Relaxed structures: P63/mmc NbSe2(0001) on Fm-3m Co2MnGa(111)

4 cells of NbSe2(0001) on 3 of Co2MnGa(111), with [2-1-10] along [1-21]; the film is strained by +0.0% and +0.0% in the plane and +0.1% along its normal. The learned potential PET-MAD placed the film on the substrate, for up to three pairs of terminations. DFT then relaxed up to 6 Å on each side of the interface, with the rest of the substrate held and the rest of the film rigid, and the same atoms of each slab alone.

The interface (24 Co, 12 Ga, 12 Mn, 8 Nb and 16 Se atoms), relaxed in r2SCAN+rVV10:
72
Lattice="0 6.9319 0 -6.0032 -3.466 0 0 0 38.4" pbc="T T F"
Ga -4.002 -2.311 7.403
Ga -2.001 1.155 7.403
Ga 0 4.621 7.403
Co -2.001 -1.155 8.22
Co -4.002 2.311 8.22
Co 0 2.311 8.22
Mn -4.002 0 9.037
Mn 0 0 9.037
Mn -2.001 3.466 9.037
Co -4.002 -2.311 9.854
Co -2.001 1.155 9.854
Co 0 4.621 9.854
Ga -2.001 -1.155 10.671
Ga -4.002 2.311 10.671
Ga 0 2.311 10.671
Co -4.002 0 11.488
Co 0 0 11.488
Co -2.001 3.466 11.488
Mn -4.002 -2.311 12.305
Mn -2.001 1.155 12.305
Mn 0 4.621 12.305
Co -2.001 -1.155 13.122
Co -4.002 2.311 13.122
Co 0 2.311 13.122
Ga -4.002 0 13.938
Ga 0 0 13.938
Ga -2.001 3.466 13.938
Co -1.999 1.155 14.654
Co -6 1.155 14.787
Co -3.999 4.62 14.8
Mn -6 -1.155 15.591
Mn -3.999 2.309 15.592
Mn -1.995 5.777 15.594
Co -4.034 -0.026 16.418
Co -5.955 3.452 16.421
Co -2.001 3.508 16.415
Ga -1.997 1.156 16.924
Ga -6.001 1.159 17.27
Ga -3.991 4.624 17.313
Co -3.825 2.198 18.135
Co -0.175 2.214 18.136
Co -1.983 -0.943 18.158
Mn -4.192 -0.122 18.873
Mn -5.775 3.38 18.888
Mn -2.01 3.69 18.876
Co -1.993 1.152 19.265
Co -5.998 1.166 19.783
Co -3.974 -2.286 19.973
Se -4.937 -0.486 21.366
Se -5.038 2.911 21.36
Se -1.938 4.597 21.367
Se -1.968 1.188 21.535
Nb -3.974 -2.287 23.071
Nb -3.986 1.219 23.121
Nb -0.945 2.924 23.119
Nb -0.973 6.363 23.122
Se -4.945 -0.559 24.734
Se -4.974 2.949 24.746
Se -1.997 4.637 24.738
Se -1.97 1.187 24.758
Se -5.968 -2.272 27.777
Se -2.966 -0.538 27.777
Se -5.968 1.194 27.777
Se -2.966 2.928 27.777
Nb -3.967 -2.272 29.427
Nb -0.966 -0.539 29.427
Nb -3.967 1.194 29.427
Nb -0.966 2.927 29.427
Se -5.97 -2.272 31.096
Se -2.968 -0.539 31.096
Se -5.97 1.194 31.096
Se -2.968 2.927 31.096

The slab of Fm-3m Co2MnGa(111) alone (24 Co, 12 Ga and 12 Mn atoms), relaxed in r2SCAN+rVV10:
48
Lattice="0 6.9319 0 -6.0032 -3.466 0 0 0 25.6" pbc="T T F"
Ga -4.002 -2.311 6.673
Ga -2.001 1.155 6.673
Ga 0 4.621 6.673
Co -2.001 -1.155 7.49
Co -4.002 2.311 7.49
Co 0 2.311 7.49
Mn -4.002 0 8.307
Mn 0 0 8.307
Mn -2.001 3.466 8.307
Co -4.002 -2.311 9.124
Co -2.001 1.155 9.124
Co 0 4.621 9.124
Ga -2.001 -1.155 9.941
Ga -4.002 2.311 9.941
Ga 0 2.311 9.941
Co -4.002 0 10.758
Co 0 0 10.758
Co -2.001 3.466 10.758
Mn -4.002 -2.311 11.575
Mn -2.001 1.155 11.575
Mn 0 4.621 11.575
Co -2.001 -1.155 12.392
Co -4.002 2.311 12.392
Co 0 2.311 12.392
Ga -4.002 0 13.209
Ga 0 0 13.209
Ga -2.001 3.466 13.209
Co -6.001 1.155 14.042
Co -2 1.155 13.958
Co -4 4.62 14.042
Mn -2 -1.15 14.871
Mn -3.995 2.306 14.869
Mn -0.004 2.307 14.871
Co -4.022 -0.011 15.656
Co -5.978 3.451 15.655
Co -2.001 3.489 15.656
Ga -1.996 1.152 16.296
Ga -4.001 -2.308 16.513
Ga -0.002 4.619 16.513
Co -3.865 2.231 17.446
Co -2 -0.998 17.464
Co -0.136 2.231 17.464
Mn -4.156 -0.081 18.089
Mn -5.844 3.374 18.086
Mn -2.008 3.64 18.088
Co -1.995 1.152 18.672
Co -4.006 -2.301 19.003
Co -0.01 4.62 19.003

The strained slab of P63/mmc NbSe2(0001) alone (8 Nb and 16 Se atoms), relaxed in r2SCAN+rVV10:
24
Lattice="0 6.9319 0 -6.0032 -3.466 0 0 0 23.04" pbc="T T F"
Se -4.923 -0.473 6.694
Se -1.921 1.26 6.694
Se -4.923 2.993 6.694
Se -1.921 4.726 6.694
Nb -3.926 -2.213 8.365
Nb -0.924 -0.48 8.365
Nb -3.926 1.253 8.365
Nb -0.924 2.986 8.365
Se -4.922 -0.472 10.019
Se -1.92 1.261 10.019
Se -4.922 2.994 10.019
Se -1.92 4.727 10.019
Se -5.917 -2.201 12.992
Se -2.916 -0.468 12.992
Se -5.917 1.265 12.992
Se -2.916 2.998 12.992
Nb -3.917 -2.202 14.641
Nb -0.915 -0.469 14.641
Nb -3.917 1.264 14.641
Nb -0.915 2.997 14.641
Se -5.919 -2.202 16.311
Se -2.918 -0.469 16.311
Se -5.919 1.264 16.311
Se -2.918 2.997 16.311

The interface (24 Co, 12 Ga, 12 Mn, 8 Nb and 16 Se atoms), relaxed in r2SCAN+rVV10:
72
Lattice="0 6.9319 0 -6.0032 -3.466 0 0 0 38.4" pbc="T T F"
Co -4.002 -2.311 7.135
Co -2.001 1.155 7.135
Co 0 4.621 7.135
Mn -2.001 -1.155 7.951
Mn -4.002 2.311 7.951
Mn 0 2.311 7.951
Co -4.002 0 8.768
Co 0 0 8.768
Co -2.001 3.466 8.768
Ga -4.002 -2.311 9.585
Ga -2.001 1.155 9.585
Ga 0 4.621 9.585
Co -2.001 -1.155 10.402
Co -4.002 2.311 10.402
Co 0 2.311 10.402
Mn -4.002 0 11.219
Mn 0 0 11.219
Mn -2.001 3.466 11.219
Co -4.002 -2.311 12.036
Co -2.001 1.155 12.036
Co 0 4.621 12.036
Ga -2.001 -1.155 12.853
Ga -4.002 2.311 12.853
Ga 0 2.311 12.853
Co -4.002 0 13.67
Co 0 0 13.67
Co -2.001 3.466 13.67
Mn -4.004 -2.312 14.481
Mn -6.001 1.154 14.481
Mn -2 1.158 14.48
Co -6.002 -1.156 15.313
Co -4.001 2.31 15.309
Co -1.999 5.776 15.3
Ga -4.002 0.002 16.123
Ga -5.999 3.466 16.123
Ga -2.001 3.463 16.122
Co -4.001 -2.307 16.922
Co -1.995 1.154 16.922
Co -0.001 4.618 16.922
Mn -1.998 5.777 17.726
Mn -6 -1.156 17.791
Mn -4 2.31 17.772
Co -3.976 -0.005 18.68
Co -2.006 3.487 18.677
Co -0.01 6.914 18.682
Ga -4.015 -2.314 19.287
Ga -5.99 1.14 19.285
Ga -1.99 1.171 19.286
Se -4.972 0.557 21.549
Se -5.035 4.012 21.548
Se -2.006 5.767 21.532
Se -2.01 2.337 21.551
Nb -3.939 -1.188 23.226
Nb -1.06 0.524 23.227
Nb -4.005 2.302 23.206
Nb -1.015 4.106 23.226
Se -4.998 0.556 24.839
Se -2.001 2.314 24.84
Se -5.022 4.03 24.839
Se -2.006 5.766 24.931
Se -3.007 0.566 27.883
Se -0.006 2.299 27.883
Se -3.007 4.032 27.883
Se -0.006 5.765 27.883
Nb -4.008 -1.168 29.532
Nb -1.007 0.565 29.532
Nb -4.008 2.298 29.532
Nb -1.007 4.031 29.532
Se -3.01 0.566 31.202
Se -0.008 2.298 31.202
Se -3.01 4.031 31.202
Se -0.008 5.764 31.202

The slab of Fm-3m Co2MnGa(111) alone (24 Co, 12 Ga and 12 Mn atoms), relaxed in r2SCAN+rVV10:
48
Lattice="0 6.9319 0 -6.0032 -3.466 0 0 0 25.6" pbc="T T F"
Co -4.002 -2.311 6.673
Co -2.001 1.155 6.673
Co 0 4.621 6.673
Mn -2.001 -1.155 7.49
Mn -4.002 2.311 7.49
Mn 0 2.311 7.49
Co -4.002 0 8.307
Co 0 0 8.307
Co -2.001 3.466 8.307
Ga -4.002 -2.311 9.124
Ga -2.001 1.155 9.124
Ga 0 4.621 9.124
Co -2.001 -1.155 9.941
Co -4.002 2.311 9.941
Co 0 2.311 9.941
Mn -4.002 0 10.758
Mn 0 0 10.758
Mn -2.001 3.466 10.758
Co -4.002 -2.311 11.575
Co -2.001 1.155 11.575
Co 0 4.621 11.575
Ga -2.001 -1.155 12.392
Ga -4.002 2.311 12.392
Ga 0 2.311 12.392
Co -4.002 0 13.209
Co 0 0 13.209
Co -2.001 3.466 13.209
Mn -4.002 -2.311 14.009
Mn -2.001 1.155 14.009
Mn 0 4.621 14.009
Co -6.001 -1.156 14.86
Co -4 2.31 14.86
Co -2 5.775 14.86
Ga -4.002 0 15.658
Ga 0 0 15.658
Ga -2 3.466 15.658
Co -4.002 -2.311 16.464
Co -2.001 1.155 16.465
Co 0 4.621 16.465
Mn -6.003 -1.156 17.293
Mn -4.001 2.31 17.293
Mn -2 5.776 17.293
Co -4.001 -0.001 18.221
Co -6.002 3.465 18.221
Co -2 3.465 18.221
Ga -6 1.153 18.843
Ga -1.998 1.154 18.843
Ga -3.999 4.62 18.842
